Relaxed surfaces of Zr3GeN (Cmcm)

Miller indices refer to the conventional cell with roughly a = 3.5 Å, b = 11.2 Å, c = 8.7 Å. A slab's termination, or an adsorbate's site, needn't be the most stable one. Unless it was free, the lattice is the bulk crystal's, which may come from another functional.

A (130) slab (6 Ge, 6 N and 18 Zr atoms), relaxed in RPBE:
30
Lattice="7.7224 0 0 0 8.7162 0 0 0 21.3829" pbc="T T F"
Ge 2.074 6.537 7.352
Zr 7.422 4.848 7.927
Zr 4.769 6.537 7.912
Zr 7.422 8.227 7.927
N 5.241 0.004 8.188
Ge 0.76 2.179 8.206
N 5.241 4.354 8.188
Zr 3.06 0.462 8.496
Zr 3.06 3.896 8.496
Zr 5.722 2.179 8.679
Ge 7.346 6.537 10.053
Zr 2.417 6.537 10.194
Zr 5.166 4.843 10.592
Zr 5.166 8.231 10.592
N 2.911 0 10.691
N 2.911 4.358 10.691
Zr 0.656 0.485 10.791
Zr 0.656 3.873 10.791
Zr 3.405 2.179 11.189
Ge 6.2 2.179 11.329
Zr 0.1 6.537 12.704
Zr 2.762 4.82 12.887
Zr 2.762 8.254 12.887
N 0.581 4.362 13.195
Ge 5.063 6.537 13.177
N 0.581 8.712 13.195
Zr 6.123 0.49 13.456
Zr 1.054 2.179 13.471
Zr 6.123 3.868 13.456
Ge 3.749 2.179 14.031

A (130) slab with H added as an adsorbate (6 Ge, 1 H, 6 N and 18 Zr atoms), relaxed in RPBE with the first 16 atoms held:
31
Lattice="7.7224 0 0 0 8.7162 0 0 0 21.3829" pbc="T T F"
Ge 2.074 6.537 6.102
Zr 7.422 4.848 6.677
Zr 4.769 6.537 6.662
Zr 7.422 8.227 6.677
N 5.241 0.004 6.938
N 5.241 4.354 6.938
Ge 0.76 2.179 6.956
Zr 3.06 0.462 7.246
Zr 3.06 3.896 7.246
Zr 5.722 2.179 7.429
Ge 7.346 6.537 8.803
Zr 2.417 6.537 8.944
Zr 5.166 4.843 9.342
Zr 5.166 8.231 9.342
N 2.911 0 9.441
N 2.911 4.358 9.441
Zr 0.655 0.488 9.548
Zr 0.655 3.87 9.548
Zr 3.412 2.179 9.929
Ge 6.19 2.179 10.071
Zr 0.1 6.537 11.463
Zr 2.776 4.812 11.64
Zr 2.776 8.263 11.64
N 0.593 4.373 11.947
Ge 5.062 6.537 11.924
N 0.593 8.702 11.947
Zr 6.121 0.492 12.218
Zr 1.057 2.179 12.249
Zr 6.121 3.866 12.218
Ge 3.724 2.179 12.767
H 6.924 2.179 13.219

A (130) slab with H added as an adsorbate (6 Ge, 1 H, 6 N and 18 Zr atoms), relaxed in RPBE with the first 16 atoms held:
31
Lattice="7.7224 0 0 0 8.7162 0 0 0 21.3829" pbc="T T F"
Ge 2.074 6.537 6.102
Zr 7.422 4.848 6.677
Zr 4.769 6.537 6.662
Zr 7.422 8.227 6.677
N 5.241 0.004 6.938
N 5.241 4.354 6.938
Ge 0.76 2.179 6.956
Zr 3.06 0.462 7.246
Zr 3.06 3.896 7.246
Zr 5.722 2.179 7.429
Ge 7.346 6.537 8.803
Zr 2.417 6.537 8.944
Zr 5.166 4.843 9.342
Zr 5.166 8.231 9.342
N 2.911 0 9.441
N 2.911 4.358 9.441
Zr 0.661 0.493 9.542
Zr 0.661 3.866 9.542
Zr 3.414 2.179 9.911
Ge 6.194 2.18 10.066
Zr 0.122 6.538 11.481
Zr 2.766 4.842 11.648
Zr 2.766 8.233 11.648
N 0.561 0.032 11.928
N 0.562 4.328 11.929
Ge 5.082 6.539 11.905
Zr 6.12 0.498 12.189
Zr 1.058 2.18 12.227
Zr 6.12 3.864 12.191
H 1.961 6.537 12.502
Ge 3.75 2.18 12.737

A (130) slab with OH added as an adsorbate (6 Ge, 1 H, 6 N, 1 O and 18 Zr atoms), relaxed in RPBE with the first 16 atoms held:
32
Lattice="7.7224 0 0 0 8.7162 0 0 0 21.3829" pbc="T T F"
Ge 2.074 6.537 6.102
Zr 7.422 4.848 6.677
Zr 4.769 6.537 6.662
Zr 7.422 8.227 6.677
N 5.241 0.004 6.938
N 5.241 4.354 6.938
Ge 0.76 2.179 6.956
Zr 3.06 0.462 7.246
Zr 3.06 3.896 7.246
Zr 5.722 2.179 7.429
Ge 7.346 6.537 8.803
Zr 2.417 6.537 8.944
Zr 5.166 4.843 9.342
Zr 5.166 8.231 9.342
N 2.911 0 9.441
N 2.911 4.358 9.441
Zr 0.657 0.492 9.547
Zr 0.657 3.866 9.547
Zr 3.416 2.179 9.928
Ge 6.19 2.179 10.081
Zr 0.102 6.537 11.46
Zr 2.785 4.81 11.638
Zr 2.785 8.264 11.638
N 0.612 4.383 11.93
Ge 5.074 6.537 11.934
N 0.612 8.692 11.93
Zr 6.118 0.493 12.22
Zr 6.118 3.866 12.22
Zr 1.056 2.179 12.272
Ge 3.684 2.179 12.761
O 6.985 2.178 13.608
H 6.836 2.185 14.564

A (130) slab with OH added as an adsorbate (6 Ge, 1 H, 6 N, 1 O and 18 Zr atoms), relaxed in RPBE with the first 16 atoms held:
32
Lattice="7.7224 0 0 0 8.7162 0 0 0 21.3829" pbc="T T F"
Ge 2.074 6.537 6.102
Zr 7.422 4.848 6.677
Zr 4.769 6.537 6.662
Zr 7.422 8.227 6.677
N 5.241 0.004 6.938
N 5.241 4.354 6.938
Ge 0.76 2.179 6.956
Zr 3.06 0.462 7.246
Zr 3.06 3.896 7.246
Zr 5.722 2.179 7.429
Ge 7.346 6.537 8.803
Zr 2.417 6.537 8.944
Zr 5.166 4.843 9.342
Zr 5.166 8.231 9.342
N 2.911 0 9.441
N 2.911 4.358 9.441
Zr 0.662 0.489 9.537
Zr 0.662 3.87 9.537
Zr 3.415 2.179 9.918
Ge 6.194 2.18 10.055
Zr 0.136 6.538 11.497
Zr 2.771 4.842 11.665
Zr 2.77 8.233 11.665
N 0.539 0.07 11.897
N 0.539 4.291 11.898
Ge 5.121 6.539 11.873
Zr 6.115 0.499 12.177
Zr 1.064 2.18 12.214
Zr 6.115 3.863 12.178
Ge 3.748 2.182 12.756
O 1.921 6.538 12.937
H 1.831 6.54 13.902

A (130) slab (8 Ge, 8 N and 24 Zr atoms), relaxed in RPBE:
40
Lattice="7.7224 0 0 0 8.7162 0 0 0 23.9515" pbc="T T F"
Ge 2.033 6.537 7.379
Zr 4.741 6.537 7.846
Zr 7.418 4.852 7.939
Zr 7.418 8.222 7.939
N 5.222 4.362 8.145
N 5.222 8.712 8.145
Ge 0.747 2.179 8.239
Zr 3.015 0.447 8.492
Zr 3.015 3.911 8.492
Zr 5.7 2.179 8.629
Ge 7.37 6.537 10.08
Zr 2.446 6.537 10.263
Zr 5.149 4.798 10.475
Zr 5.149 8.276 10.475
N 2.889 0.014 10.712
N 2.889 4.344 10.712
Zr 0.649 0.48 10.907
Zr 0.649 3.879 10.907
Zr 3.394 2.179 11.165
Ge 6.172 2.179 11.297
Ge 4.967 6.537 12.655
Zr 0.023 6.537 12.787
Zr 2.768 4.838 13.044
Zr 2.768 8.237 13.044
N 0.528 4.372 13.239
N 0.528 8.702 13.239
Zr 5.991 0.44 13.476
Zr 5.991 3.918 13.476
Zr 0.971 2.179 13.688
Ge 3.769 2.179 13.871
Zr 5.439 6.537 15.322
Zr 0.402 4.805 15.459
Zr 0.402 8.269 15.459
Ge 2.67 6.537 15.713
N 5.918 0.004 15.807
N 5.918 4.354 15.807
Zr 3.721 0.494 16.013
Zr 3.721 3.864 16.013
Zr 6.399 2.179 16.105
Ge 1.384 2.179 16.573

A (130) slab with H added as an adsorbate (8 Ge, 1 H, 8 N and 24 Zr atoms), relaxed in RPBE with the first 20 atoms held:
41
Lattice="7.7224 0 0 0 8.7162 0 0 0 23.9515" pbc="T T F"
Ge 2.033 6.537 6.129
Zr 4.741 6.537 6.596
Zr 7.418 4.852 6.689
Zr 7.418 8.222 6.689
N 5.222 4.362 6.895
N 5.222 8.712 6.895
Ge 0.747 2.179 6.989
Zr 3.015 0.447 7.242
Zr 3.015 3.911 7.242
Zr 5.7 2.179 7.379
Ge 7.37 6.537 8.83
Zr 2.446 6.537 9.013
Zr 5.149 4.798 9.225
Zr 5.149 8.276 9.225
N 2.889 0.014 9.462
N 2.889 4.344 9.462
Zr 0.649 0.48 9.657
Zr 0.649 3.879 9.657
Zr 3.394 2.179 9.915
Ge 6.172 2.179 10.047
Ge 4.968 6.537 11.406
Zr 0.026 6.537 11.538
Zr 2.77 4.834 11.79
Zr 2.77 8.24 11.79
N 0.523 4.371 11.991
N 0.523 8.704 11.991
Zr 5.984 0.442 12.23
Zr 5.984 3.916 12.23
Zr 0.971 2.179 12.427
Ge 3.761 2.179 12.618
Zr 5.434 6.538 14.075
Zr 0.409 4.795 14.211
Zr 0.409 8.279 14.211
Ge 2.663 6.537 14.46
N 5.925 4.361 14.556
N 5.925 8.713 14.556
Zr 3.72 0.496 14.779
Zr 3.721 3.863 14.779
Zr 6.395 2.179 14.873
Ge 1.355 2.18 15.295
H 4.516 2.179 15.809

A (130) slab with H added as an adsorbate (8 Ge, 1 H, 8 N and 24 Zr atoms), relaxed in RPBE with the first 20 atoms held:
41
Lattice="7.7224 0 0 0 8.7162 0 0 0 23.9515" pbc="T T F"
Ge 2.033 6.537 6.129
Zr 4.741 6.537 6.596
Zr 7.418 4.852 6.689
Zr 7.418 8.222 6.689
N 5.222 4.362 6.895
N 5.222 8.712 6.895
Ge 0.747 2.179 6.989
Zr 3.015 0.447 7.242
Zr 3.015 3.911 7.242
Zr 5.7 2.179 7.379
Ge 7.37 6.537 8.83
Zr 2.446 6.537 9.013
Zr 5.149 4.798 9.225
Zr 5.149 8.276 9.225
N 2.889 0.014 9.462
N 2.889 4.344 9.462
Zr 0.649 0.48 9.657
Zr 0.649 3.879 9.657
Zr 3.394 2.179 9.915
Ge 6.172 2.179 10.047
Ge 4.968 6.537 11.42
Zr 0.021 6.537 11.535
Zr 2.761 4.836 11.788
Zr 2.761 8.238 11.788
N 0.524 4.375 12.004
N 0.524 8.7 12.004
Zr 5.987 0.441 12.234
Zr 5.987 3.917 12.234
Zr 0.967 2.179 12.419
Ge 3.762 2.179 12.613
Zr 5.447 6.537 14.108
Zr 0.389 4.827 14.235
Zr 0.389 8.247 14.235
Ge 2.67 6.537 14.428
N 5.874 0.038 14.551
N 5.874 4.32 14.551
Zr 3.699 0.494 14.747
Zr 3.699 3.864 14.747
Zr 6.382 2.179 14.856
H 7.313 6.537 15.079
Ge 1.368 2.179 15.279

A (130) slab with OH added as an adsorbate (8 Ge, 1 H, 8 N, 1 O and 24 Zr atoms), relaxed in RPBE with the first 20 atoms held:
42
Lattice="7.7224 0 0 0 8.7162 0 0 0 23.9515" pbc="T T F"
Ge 2.033 6.537 6.129
Zr 4.741 6.537 6.596
Zr 7.418 4.852 6.689
Zr 7.418 8.222 6.689
N 5.222 4.362 6.895
N 5.222 8.712 6.895
Ge 0.747 2.179 6.989
Zr 3.015 0.447 7.242
Zr 3.015 3.911 7.242
Zr 5.7 2.179 7.379
Ge 7.37 6.537 8.83
Zr 2.446 6.537 9.013
Zr 5.149 4.798 9.225
Zr 5.149 8.276 9.225
N 2.889 0.014 9.462
N 2.889 4.344 9.462
Zr 0.649 0.48 9.657
Zr 0.649 3.879 9.657
Zr 3.394 2.179 9.915
Ge 6.172 2.179 10.047
Ge 4.968 6.537 11.408
Zr 0.023 6.537 11.537
Zr 2.769 4.834 11.785
Zr 2.769 8.24 11.785
N 0.52 4.371 11.986
N 0.52 8.704 11.986
Zr 5.983 0.449 12.232
Zr 5.983 3.909 12.232
Zr 0.966 2.179 12.421
Ge 3.751 2.179 12.626
Zr 5.439 6.537 14.075
Zr 0.421 4.795 14.209
Zr 0.421 8.279 14.209
N 5.946 4.369 14.54
Ge 2.677 6.537 14.463
N 5.946 8.705 14.54
Zr 3.717 0.5 14.782
Zr 3.717 3.859 14.783
Zr 6.399 2.179 14.899
Ge 1.32 2.179 15.283
O 4.57 2.182 16.192
H 4.357 2.173 17.137

A (130) slab with OH added as an adsorbate (8 Ge, 1 H, 8 N, 1 O and 24 Zr atoms), relaxed in RPBE with the first 20 atoms held:
42
Lattice="7.7224 0 0 0 8.7162 0 0 0 23.9515" pbc="T T F"
Ge 2.033 6.537 6.129
Zr 4.741 6.537 6.596
Zr 7.418 4.852 6.689
Zr 7.418 8.222 6.689
N 5.222 4.362 6.895
N 5.222 8.712 6.895
Ge 0.747 2.179 6.989
Zr 3.015 0.447 7.242
Zr 3.015 3.911 7.242
Zr 5.7 2.179 7.379
Ge 7.37 6.537 8.83
Zr 2.446 6.537 9.013
Zr 5.149 4.798 9.225
Zr 5.149 8.276 9.225
N 2.889 0.014 9.462
N 2.889 4.344 9.462
Zr 0.649 0.48 9.657
Zr 0.649 3.879 9.657
Zr 3.394 2.179 9.915
Ge 6.172 2.179 10.047
Ge 4.972 6.537 11.424
Zr 0.023 6.537 11.55
Zr 2.762 4.833 11.785
Zr 2.762 8.241 11.785
N 0.526 4.372 12.01
N 0.526 8.702 12.01
Zr 5.991 0.438 12.229
Zr 5.991 3.92 12.229
Zr 0.971 2.179 12.425
Ge 3.763 2.179 12.604
Zr 5.458 6.537 14.127
Zr 0.395 4.833 14.255
Zr 0.396 8.242 14.255
Ge 2.706 6.537 14.378
N 5.845 0.074 14.53
N 5.845 4.284 14.53
Zr 3.689 0.495 14.734
Zr 3.689 3.863 14.735
Zr 6.381 2.179 14.845
Ge 1.362 2.179 15.298
O 7.271 6.537 15.525
H 7.204 6.54 16.493

A (113) slab (10 Ge, 10 N and 30 Zr atoms), relaxed in r2SCAN with the first 20 atoms held:
50
Lattice="5.8527 0 0 -2.7118 13.2301 0 0 0 25.4863" pbc="T T F"
Zr 2.95 8.814 10.713
N 0 2.819 10.771
Ge 3.739 6.121 10.777
Zr 0.191 10.055 10.829
Ge -0.598 12.748 10.766
Zr 3.95 1.589 11.239
Zr 2.716 11.962 11.444
N 1.047 8.169 11.862
Zr -0.622 4.377 12.28
Zr 0.856 1.52 12.484
Zr 1.903 6.284 12.894
Ge -1.645 10.218 12.947
N 4.806 0.289 12.952
Ge 2.692 3.59 12.958
Zr -0.856 7.525 13.01
Zr 0.191 12.288 13.42
Zr 1.669 9.431 13.625
N 0 5.639 14.043
Zr 4.184 1.846 14.461
Zr 2.95 12.22 14.665
N 3.128 12.978 7.921
Zr 1.391 9.395 8.074
Zr 2.697 6.384 8.268
Ge -1.284 8.625 8.312
Ge 3.2 2.205 8.516
Zr -1.833 11.306 8.612
Zr 1.276 12.603 8.651
N 1.006 5.327 8.852
Zr 0.673 1.253 9.193
Zr -0.828 4.163 9.173
N 2.108 10.701 9.683
Zr 0.347 7.021 10.043
Zr 1.938 4.018 10.303
Ge 1.663 1.015 15.137
Zr 0.887 3.728 15.092
Ge 3.143 7.705 15.136
Zr 3.948 5.02 15.173
N 1.037 11.007 15.158
Zr -0.909 9.822 15.627
Zr 0.684 6.791 15.862
N 4.801 3.132 16.189
Zr 0.419 12.545 16.667
Zr 1.857 9.635 16.761
N 0.013 8.486 17.064
Zr -0.144 1.272 17.199
Zr 2.886 2.515 17.213
Ge -2.233 11.717 17.406
Ge 2.271 5.134 17.535
Zr 4.182 7.397 17.632
Zr -0.377 4.356 17.853
